Relaxed structures: amorphous Nb38La27Ge23Ti12 oxide

A learned potential made each cell by melting and quenching, and DFT then relaxed it at 0 K.

A cell of the glass, with its volume free (Ge8La9Nb13O70Ti4), relaxed in r2SCAN+rVV10:
104
Lattice="11.4242 0 0 0 11.4242 0 0 0 11.4242" pbc="T T T"
O 1.083 6.988 0.241
Nb 2.731 7.837 0.151
O 10.095 5.191 0.289
Nb 5.975 8.092 0.446
O 7.66 9.257 0.41
O 7.31 6.741 0.492
O 8.523 0.405 0.674
O 4.368 0.686 0.851
O 4.313 7.105 0.884
La 9.74 7.586 0.899
Ge 11.175 4.025 0.988
Ti 6.152 0.059 1.067
O 5.143 9.83 1.131
O 10.397 2.459 1.182
Nb 8.479 2.184 1.305
O 7.633 3.959 1.508
La 10.964 11.332 1.475
O 6.455 1.908 1.63
O 1.879 0.265 1.66
Ti 3.477 10.702 1.711
O 2.545 8.96 1.856
O 4.222 3.562 2.139
O 11.221 9.022 2.057
Ge 6.051 3.62 2.349
O 0.443 4.386 2.539
O 5.987 5.437 2.674
O 6.963 11.018 2.658
O 6.242 8.318 2.838
Ge 1.207 8.584 2.969
O 8.916 1.683 3.154
O 9.978 6.477 3.185
O 1.471 6.869 3.169
O 3.679 11.058 3.437
O 8.824 8.847 3.468
O 0.191 0.995 3.613
Ge 0.133 5.77 3.568
Ge 7.211 9.635 3.641
Ti 6.263 6.759 3.75
Ge 3.964 3.529 3.916
Nb 1.984 0.44 4.054
O 2.805 2.218 4.184
O 5.761 3.302 4.174
O 1.365 9.853 4.161
O 7.821 6.602 4.748
Ge 9.357 7.609 4.679
Nb 9.864 1.341 4.799
O 3.31 4.639 5.09
O 0.338 4.96 5.119
O 11.122 7.555 5.132
O 9.909 10.973 5.091
O 5.177 6.498 5.183
O 8.941 3.932 5.278
O 6.823 9.911 5.278
O 1.78 0.385 5.851
O 11.11 2.404 5.921
O 2.079 7.316 5.939
La 6.93 4.814 6.212
O 8.729 1.545 6.296
Nb 3.698 6.349 6.435
O 9.119 8.458 6.362
La 0.596 9.585 6.412
La 1.943 2.933 6.498
Nb 0.517 6.233 6.619
Nb 9.921 3.729 6.814
O 9.77 5.858 6.827
La 8.194 10.707 6.881
O 4.158 2.594 7.182
O 2.238 5.421 7.432
O 4.871 5.125 7.542
O 4.287 7.777 7.473
O 0.13 4.49 7.698
O 8.289 3.818 7.909
O 11.4 7.474 7.924
O 10.888 10.952 7.87
O 7.544 6.41 8.119
Nb 9.107 7.331 8.072
O 2.244 9.525 8.074
O 6.78 1.098 8.175
O 10.1 2.461 8.538
O 4.872 10.435 8.491
O 1.398 1.745 8.605
Nb 4.603 3.527 8.687
Nb 3.709 8.953 8.904
O 8.398 9.199 8.882
Nb 11.205 0.952 8.996
Ti 8.151 2.2 8.994
Ge 5.538 0.425 9.221
O 8.974 0.455 9.4
O 6.346 3.516 9.403
O 4.373 1.621 9.667
O 3.163 3.99 9.758
La 1.21 5.471 9.75
O 9.568 6.874 9.832
O 2.949 7.19 9.768
O 5.507 8.263 10.155
La 7.911 5.115 10.425
Nb 8.519 10.291 10.453
O 6.529 11.32 10.596
O 8.403 2.721 10.713
O 0.296 0.671 10.775
O 3.019 9.557 10.756
La 2.487 1.843 11.064
O 10.137 9.773 11.097
O 1.057 3.714 11.304

A cell of the glass, with its volume free (Ge7La9Nb13O68Ti4), relaxed in r2SCAN+rVV10:
101
Lattice="11.2595 0 0 0 11.2595 0 0 0 11.2595" pbc="T T T"
O 4.251 2.452 0.153
O 5.824 8.717 0.231
O 0.776 6.727 0.307
Nb 7.592 7.805 0.302
O 1.805 9.558 0.401
Nb 11.224 1.75 0.589
O 6.877 1.17 0.82
O 6.324 3.72 0.796
Ge 0.654 8.3 0.951
O 10.372 9.076 0.971
O 9.837 0.611 1.057
O 4.047 11.044 1.079
O 10.686 3.334 1.304
O 7.808 9.526 1.349
O 1.516 1.443 1.499
O 3.025 4.666 1.698
O 8.367 6.868 1.702
Nb 4.574 3.76 1.892
La 8.46 2.522 2.285
Nb 9.365 10.092 2.302
La 5.907 10.517 2.42
O 1.208 8.395 2.599
La 2.152 10.657 2.616
O 3.875 2.368 2.988
La 1.225 3.947 3.146
O 8.264 0.199 3.155
O 5.524 4.581 3.228
O 8.686 4.704 3.234
O 10.996 10.667 3.213
Ti 9.288 6.354 3.31
O 5.076 8.268 3.256
O 11.151 6.185 3.365
O 9.052 8.711 3.643
O 10.833 2.131 3.688
O 5.938 1.135 4.106
O 2.737 6.367 4.069
Ti 1.234 7.321 4.149
O 3.815 11.052 4.139
O 8.062 2.416 4.559
O 2.581 8.786 4.587
Nb 10.879 0.649 4.734
Nb 4.216 7.66 4.716
Nb 4.245 1.768 4.826
O 6.979 10.135 4.924
Ge 7.542 0.714 5.007
O 2.328 2.531 5.006
O 1.386 11.119 5.016
La 7.031 4.476 5.076
O 8.719 6.543 5.073
Ti 7.888 8.562 5.216
O 0.543 4.414 5.43
O 9.294 0.154 5.605
O 6.318 7.562 5.556
O 5.042 3.109 5.823
O 0.539 7.568 5.846
Nb 2.928 10.343 5.874
O 4.407 6.199 6.048
O 4.372 9.054 6.23
Ge 1.098 2.99 6.308
O 0.069 1.547 6.419
O 3.913 0.591 6.53
O 7.122 0.956 6.743
O 8.51 8.887 6.832
La 10.279 5.702 6.976
O 8.404 3.674 7.129
Ge 5.635 7.008 7.211
O 6.562 5.466 7.335
O 1.836 9.602 7.265
Ge 0.965 8.088 7.573
O 2.163 3.019 7.726
O 11.008 3.59 7.776
La 4.104 4.321 7.768
La 5.837 10.63 7.85
La 9.304 1.367 7.912
O 1.587 6.414 7.964
O 10.545 7.848 8.089
O 6.172 8.256 8.383
O 4.422 6.527 8.544
Nb 9.21 9.319 8.61
O 10.514 10.554 8.567
Nb 7.618 4.37 8.653
O 7.948 10.713 8.843
O 8.814 5.639 9.006
Ti 0.905 3.545 9.169
O 5.792 3.728 9.261
O 1.427 8.388 9.426
O 4.058 9.385 9.542
O 2.575 4.535 9.738
O 5.298 0.846 9.796
O 8.051 2.686 9.77
O 0.181 5.086 9.822
Nb 1.735 6.223 9.939
O 2.474 0.272 9.96
O 0.161 2.059 9.984
Ge 2.406 9.745 9.993
Nb 4.951 7.641 10.109
O 8.749 8.324 10.218
O 6.49 6.519 10.606
Nb 6.347 2.342 10.739
Ge 3.898 0.788 10.927
O 3.395 6.965 10.86

A cell of the glass, with its volume free (Ge8La9Nb13O70Ti4), relaxed in r2SCAN+rVV10:
104
Lattice="11.4308 0 0 0 11.4308 0 0 0 11.4308" pbc="T T T"
O 5.949 6.766 0.156
O 9.481 7.582 0.239
O 7.512 9.622 0.259
O 1.029 1.032 0.583
Nb 8.924 3.334 0.558
O 5.913 0.075 0.743
O 1.61 3.735 0.757
O 0.305 9.497 0.776
O 9.742 4.971 1.062
Ti 7.884 11.276 1.133
O 0.685 6.483 1.243
O 3.739 6.801 1.336
O 9.701 10.986 1.473
O 7.403 3.172 1.601
Ge 5.65 3.53 1.618
O 10.103 2.436 1.799
Ti 9.605 6.731 1.895
Nb 5.927 6.95 2.022
Ge 2.162 6.81 2.114
O 7.833 6.82 2.253
O 3.232 10.84 2.311
Ge 10.666 9.836 2.376
La 0.136 4.11 2.632
O 5.666 5.053 2.557
O 5.705 8.737 2.553
O 7.509 0.455 2.775
O 10.45 8.167 2.811
O 4.832 2.594 2.859
O 1.996 8.278 3.141
O 0.485 10.723 3.244
La 5.232 0.287 3.306
O 2.098 5.586 3.46
O 10.364 5.906 3.58
Nb 2.315 10.188 3.701
La 9.519 1.242 3.833
O 9.391 10.145 3.901
O 5.005 6.902 3.996
O 8.904 3.801 4.108
O 0.356 2.363 4.243
La 4.182 4.754 4.436
Ge 5.366 8.547 4.492
O 4.088 9.756 4.612
O 6.788 9.596 4.739
O 2.512 0.451 4.762
La 0.616 7.196 4.935
O 8.167 6.997 4.964
Nb 9.064 5.27 5.127
Nb 8.685 8.903 5.114
Nb 1.012 1.268 5.609
O 1.467 9.422 5.616
O 10.848 0.372 5.801
O 5.651 0.78 5.761
O 8.375 1.779 5.899
O 10.341 8.381 5.893
O 10.81 5.285 6.023
O 3.921 3.2 6.149
O 5.478 8.201 6.372
O 5.138 5.48 6.52
O 2.833 7.31 6.586
O 8.219 4.489 6.675
O 8.404 9.85 6.72
Ge 5.125 2.083 6.756
O 1.198 2.503 6.954
Ge 2.244 8.91 7.111
O 1.914 4.863 7.19
La 6.14 10.276 7.192
Ti 4.541 6.886 7.278
Nb 8.395 2.673 7.408
La 10.659 10.176 7.565
O 1.531 11.421 7.635
O 3.821 1.493 7.821
O 6.426 2.682 7.818
O 10.189 3.214 7.85
Nb 0.063 4.601 7.763
O 3.606 9.803 7.814
Nb 2.759 3.312 8.111
O 0.949 8.665 8.26
O 8.881 0.976 8.515
O 10.945 5.938 8.805
Nb 2.925 11.428 8.825
O 4.083 4.168 8.886
O 4.863 6.863 9.115
O 1.163 3.819 9.319
O 9.701 8.784 9.299
O 6.798 9.377 9.371
O 4.951 11.267 9.411
O 7.799 6.664 9.481
La 6.278 4.782 9.631
O 2.474 1.798 9.751
O 10.858 11.257 10.033
Ge 9.649 1.128 10.056
Nb 8.252 8.212 10.233
O 8.227 3.603 10.252
O 2.08 10.563 10.292
O 2.455 6.994 10.382
La 0.254 7.508 10.39
O 10.593 2.537 10.608
Ti 4.092 7.26 10.815
Nb 5.701 10.243 10.791
Nb 1.133 2.618 10.903
O 4.338 9.069 11.133
O 8.407 1.152 11.304
Ge 0.684 10.926 11.303
O 5.205 3.794 11.426

A cell of the glass, with its volume free (Ge8La9Nb13O70Ti4), relaxed in r2SCAN+rVV10:
104
Lattice="11.4153 0 0 0 11.4153 0 0 0 11.4153" pbc="T T T"
O 9.578 0.29 0.019
O 8.57 2.936 0.547
Nb 5.263 5.642 0.604
O 7.238 5.203 0.655
Ge 0.446 5.69 0.664
O 5.778 9.965 0.797
O 11.243 2.408 0.936
Ge 9.69 1.627 1.074
O 5.108 3.794 1.141
O 5.663 7.609 1.105
O 10.233 5.158 1.166
O 1.459 8.617 1.473
O 2.422 2.198 1.593
O 3.651 6.001 1.738
O 7.886 10.504 1.984
O 0.906 6.017 2.324
O 7.956 7.738 2.313
Nb 6.54 9.038 2.255
La 6.926 3.179 2.353
O 9.027 1.38 2.703
O 5.958 5.706 2.869
Ti 0.835 7.992 2.955
O 8.627 4.932 3.139
Nb 10.611 5.221 3.248
Nb 1.976 2.331 3.328
Ge 7.563 6.332 3.286
Nb 4.188 6.708 3.386
O 0.371 1.029 3.555
O 0.275 3.728 3.586
O 10.573 7.147 3.613
O 5.119 8.346 3.563
O 6.606 1.09 3.723
Nb 8.147 11.31 3.738
O 3.213 3.587 3.865
O 2.971 0.802 4.026
O 2.334 7.422 4.013
O 0.45 9.423 3.984
O 7.186 9.694 4.187
Ge 0.213 11.075 4.562
O 6.723 3.553 4.712
O 9.819 10.762 4.694
O 7.651 6.842 4.967
O 4.43 6.034 5.053
O 10.27 5.116 5.2
Ge 6.481 1.936 5.419
O 1.677 5.28 5.545
O 4.774 1.767 5.747
O 1.55 2.597 5.719
Ge 1.809 7.005 5.723
La 9.652 8.246 5.672
Nb 3.309 0.274 5.815
O 7.822 0.646 5.765
O 4.496 10.33 5.921
Nb 0.207 3.837 5.997
O 1.327 11.069 5.952
La 3.678 3.917 6.117
La 5.747 8.248 6.098
La 8.073 4.817 6.424
O 9.943 2.78 6.54
O 0.332 7.548 6.455
O 3.079 7.967 6.452
O 7.199 2.67 7.024
Nb 8.992 1.282 7.223
O 7.708 8.715 7.264
O 6.178 5.86 7.408
O 10.289 0.079 7.486
O 3.059 1.016 7.543
O 9.23 6.579 7.482
O 0.454 4.34 7.693
O 3.323 5.67 7.9
O 5.718 0.88 8.189
Ge 3.079 8.31 8.195
O 2.942 10.037 8.271
O 4.743 7.856 8.52
O 4.997 3.639 8.578
La 1.023 0.071 8.668
La 11.275 6.353 8.738
Nb 4.902 5.713 8.791
O 10.077 8.738 8.833
Nb 8.475 7.981 8.884
Ti 4.27 11.315 8.868
O 8.291 1.359 8.959
Nb 6.428 2.424 8.962
O 1.771 7.697 9.127
O 7.62 4.079 9.422
O 5.424 10.138 9.682
O 1.184 2.121 9.779
O 10.372 4.07 10.06
O 9.02 6.389 10.084
O 3.432 0.624 10.183
O 5.861 6.672 10.305
O 7.5 8.823 10.265
O 1.028 10.049 10.471
O 4.11 5.056 10.584
O 6.105 1.863 10.7
Ti 5.343 8.577 10.724
Ge 0.225 3.101 10.783
La 7.472 11.138 10.837
Nb 8.622 4.702 10.855
O 3.559 8.503 10.937
O 0.359 7.061 11.05
Ti 1.682 8.566 10.983
La 3.518 2.751 11.078
O 1.365 4.418 11.271

A cell of the glass, with its volume free (Ge8La10Nb12O69Ti4), relaxed in r2SCAN+rVV10:
103
Lattice="11.3362 0 0 0 11.3362 0 0 0 11.3362" pbc="T T T"
O 2.285 4.658 0.226
O 0.098 6.451 0.218
La 5.257 8.573 0.236
O 5.515 2.504 0.442
Nb 7.399 3.032 0.377
O 0.751 1.555 0.551
O 9.687 10.978 0.627
O 8.947 6.18 0.725
Nb 4.073 3.673 0.775
Ge 8.351 9.965 0.98
O 0.868 9.354 1.343
O 6.66 10.297 1.295
O 9.015 3.383 1.448
Nb 1.228 5.557 1.435
O 6.848 4.672 1.737
O 2.815 2.779 2.016
O 7.145 1.885 2.234
O 0.409 4.117 2.242
Ti 8.657 5.158 2.171
O 5.139 7.351 2.18
O 8.967 8.825 2.225
O 4.428 4.664 2.335
Nb 1.059 2.238 2.663
Ge 5.787 5.825 2.796
O 2.216 6.323 2.773
O 1.663 0.389 2.892
O 10.612 1.671 2.988
La 10.919 10.274 3.115
O 8.744 0.091 3.241
Nb 8.682 1.994 3.233
O 7.487 6.341 3.227
O 9.933 6.308 3.202
O 4.225 10.258 3.342
La 6.469 11.023 3.715
O 8.965 4.005 3.944
Nb 8.538 7.981 3.926
Ge 2.742 10.891 4.012
La 3.661 7.959 4.259
O 1.793 9.466 4.312
O 1.407 2.664 4.437
La 2.979 4.492 4.434
O 7.018 8.85 4.358
O 5.151 5.759 4.511
Ge 9.825 5.343 4.695
O 9.954 8.804 4.712
O 7.728 1.883 4.919
O 0.115 5.102 5.175
O 4.691 2.973 5.313
O 3.012 0.68 5.355
O 8.649 6.392 5.582
O 2.114 6.69 5.655
O 5.582 11.239 5.865
O 8.662 11.133 6.03
Nb 4.638 1.37 6.324
La 6.384 4.413 6.271
O 4.602 8.504 6.4
La 1.082 1.671 6.714
O 0.793 10.702 6.684
Ti 8.166 1.545 6.751
O 2.56 4.594 6.786
Nb 0.944 5.799 6.806
O 8.447 3.493 6.866
O 6.358 1.976 7.333
O 0.253 7.791 7.257
O 10.02 1.706 7.479
O 0.428 3.784 7.455
O 10.173 5.597 7.474
Ti 8.729 6.767 7.516
O 8.17 8.524 7.455
Ge 8.671 10.194 7.501
O 3.773 1.398 7.98
Ti 9.994 3.639 7.981
Nb 0.627 9.461 7.985
O 7.281 5.924 8.101
Nb 4.331 8.593 8.176
O 5.133 4.393 8.255
O 7.864 0.159 8.437
O 2.532 9.084 8.442
O 10.152 10.13 8.463
O 1.152 5.902 8.915
La 2.831 4.086 9.024
O 4.743 6.968 8.966
O 1.254 1.956 9.11
O 5.273 9.869 9.229
La 5.775 0.886 9.484
Ge 5.908 5.434 9.5
O 9.528 6.899 9.483
O 9.85 3.278 9.677
Ge 11.314 6.79 9.85
O 0.97 10.835 9.793
O 0.397 8.472 9.912
La 10.003 0.904 9.96
O 7.102 4.191 10.282
Nb 1.965 1.078 10.608
O 3.408 2.326 10.61
O 6.64 6.757 10.583
O 7.754 1.481 10.763
O 4.606 4.93 10.758
Ge 8.331 7.143 10.794
O 8.074 8.862 10.92
Nb 1.752 9.372 11.128
O 3.05 10.853 11.234
O 3.017 8.054 11.257

A cell of the glass, with its volume free (Ge7La9Nb13O68Ti4), relaxed in r2SCAN+rVV10:
101
Lattice="11.429 0 0 0 11.429 0 0 0 11.429" pbc="T T T"
Ge 5.28 3.55 0.077
O 6.717 5.014 0.115
Nb 8.655 4.787 0.192
Ge 0.898 9.463 0.242
Nb 1.423 2.752 0.288
O 2.392 1.11 0.544
O 6.008 1.968 0.625
O 3.104 7.151 0.9
O 11.391 8.157 0.947
O 6.913 8.441 1.174
Ti 6.176 0.333 1.44
O 11.217 2.347 1.383
O 4.581 10.777 1.494
Ti 9.35 2.135 1.568
O 4.783 4.324 1.629
La 0.887 6.011 1.564
O 8.646 6.343 1.597
O 1.642 10.177 1.643
O 8.157 0.677 1.825
O 8.626 3.78 1.938
La 5.429 6.626 1.909
Nb 2.94 0.108 2.034
La 9.126 8.74 1.998
O 1.968 3.672 2.116
O 4.068 1.755 2.6
O 10.795 4.908 3.004
Nb 3.702 3.47 3.186
O 6.566 10.886 3.228
Nb 9.061 5.563 3.345
O 1.729 0.709 3.439
O 9.662 1.753 3.397
O 6.954 5.811 3.443
O 3.635 5.706 3.536
Ti 8.422 0.444 3.844
La 0.338 2.728 3.753
O 9.584 7.25 3.944
O 5.449 8.236 3.9
O 9.338 10.307 3.853
O 3.657 10.639 3.921
Ge 5.322 10.011 4.111
O 5.336 3.654 4.264
O 1.143 6.623 4.33
O 7.097 1.556 4.702
O 2.619 3.111 4.666
O 8.484 4.477 4.853
Ge 2.874 6.434 4.922
Nb 6.544 4.8 5.02
Nb 2.117 11.233 5.171
O 0.408 0.949 5.535
O 1.193 9.735 5.556
O 0.027 4.009 5.723
O 3.467 7.848 5.747
La 10.448 8.818 5.743
Ge 0.535 5.652 5.781
O 5.631 6.225 5.806
O 9.088 0.903 5.9
Ge 5.232 8.03 5.896
O 5.462 9.834 5.855
O 8.158 8.942 6.188
O 2.268 5.41 6.266
Nb 7.455 2.015 6.492
O 2.842 0.677 6.568
O 6.675 3.787 6.731
Ge 10.597 0.694 6.766
O 11.107 6.769 6.765
La 1.871 2.865 7.011
O 6.382 0.993 7.471
O 8.272 6.494 7.617
O 5.838 7.919 7.62
O 10.491 10.588 7.561
Nb 7.746 8.279 7.806
O 11.177 1.864 7.896
O 8.606 2.48 8.081
O 3.132 4.035 8.429
O 11.155 4.23 8.644
O 9.708 8.53 8.553
La 6.459 5.331 8.794
La 10.395 6.354 9.072
O 7.608 9.951 9.073
Nb 10.103 2.873 9.266
O 8.705 4.661 9.646
Nb 9.719 10.251 9.566
O 9.328 0.623 9.672
La 6.993 1.206 9.716
O 2.042 6.611 9.663
O 5.882 3.282 9.823
Ti 2.922 4.849 9.932
O 7.422 7.392 9.917
O 4.443 5.913 10.195
O 0.325 2.273 10.316
O 5.031 8.612 10.49
Nb 3.347 7.658 10.58
O 2.235 9.189 10.575
O 11.316 10.38 10.576
Nb 6.899 8.954 10.798
O 9.106 2.774 11.13
O 3.488 3.334 11.057
O 1.38 4.592 11.125
O 8.935 9.427 11.172
O 6.62 10.941 11.34
O 10.354 5.571 11.399
